Relaxed crystal structures

(NH4)2HPO4 (P21/c), relaxed in r2SCAN+rVV10:
{"group": "P2_1/c", "cell": {"a": 10.642, "b": 6.634, "c": 7.791, "beta": 110.05}, "sites": [["N", "4e", 0.0477, 0.1057, 0.2133], ["N", "4e", 0.3768, 0.109, 0.1517], ["H", "4e", 0.0021, 0.1046, 0.3107], ["H", "4e", 0.0246, 0.6554, 0.4067], ["H", "4e", 0.085, -0.0342, 0.1971], ["H", "4e", 0.1236, 0.2134, 0.2483], ["H", "4e", 0.3259, 0.6308, 0.95], ["H", "4e", 0.3216, 0.0999, 0.0127], ["H", "4e", 0.3326, 0.2148, 0.2099], ["H", "4e", 0.3786, -0.0302, 0.2125], ["H", "4e", 0.4735, 0.1549, 0.1664], ["P", "4e", 0.2526, 0.6019, 0.1843], ["O", "4e", 0.1245, 0.7252, 0.1048], ["O", "4e", 0.2324, 0.0904, 0.7794], ["O", "4e", 0.3011, 0.5233, 0.0245], ["O", "4e", 0.3658, 0.7314, 0.3136]]}

Be3P2 (I41/acd), relaxed in r2SCAN+rVV10:
{"group": "I4_1/acd", "origin": 2, "cell": {"a": 10.182, "c": 20.296}, "sites": [["Be", "32g", 0.1292, 0.3708, 0.0594], ["Be", "32g", 0.1219, 0.6305, 0.0656], ["Be", "32g", 0.1231, 0.1202, 0.0627], ["P", "16d", 0, 0.25, -0.001], ["P", "16e", 0.2438, 0, 0.25], ["P", "32g", 0.2483, 0.2525, 0.1249]]}

ScBe3P3 (P63/mmc), relaxed in r2SCAN+rVV10:
{"group": "P6_3/mmc", "cell": {"a": 3.631, "c": 18.194}, "sites": [["Sc", "2a", 0, 0, 0], ["Be", "4f", "1/3", "2/3", 0.1296], ["Be", "2d", "1/3", "2/3", 0.75], ["P", "4f", "1/3", "2/3", 0.5895], ["P", "2c", "1/3", "2/3", 0.25]]}

Be4P2Se (I-4m2), relaxed in r2SCAN+rVV10:
{"group": "I-4m2", "cell": {"a": 3.579, "c": 15.483}, "sites": [["Se", "2a", 0, 0, 0], ["P", "4e", 0, 0, 0.3327], ["Be", "4f", 0, 0.5, 0.0832], ["Be", "2c", 0, 0.5, 0.25], ["Be", "2d", 0, 0.5, 0.75]]}
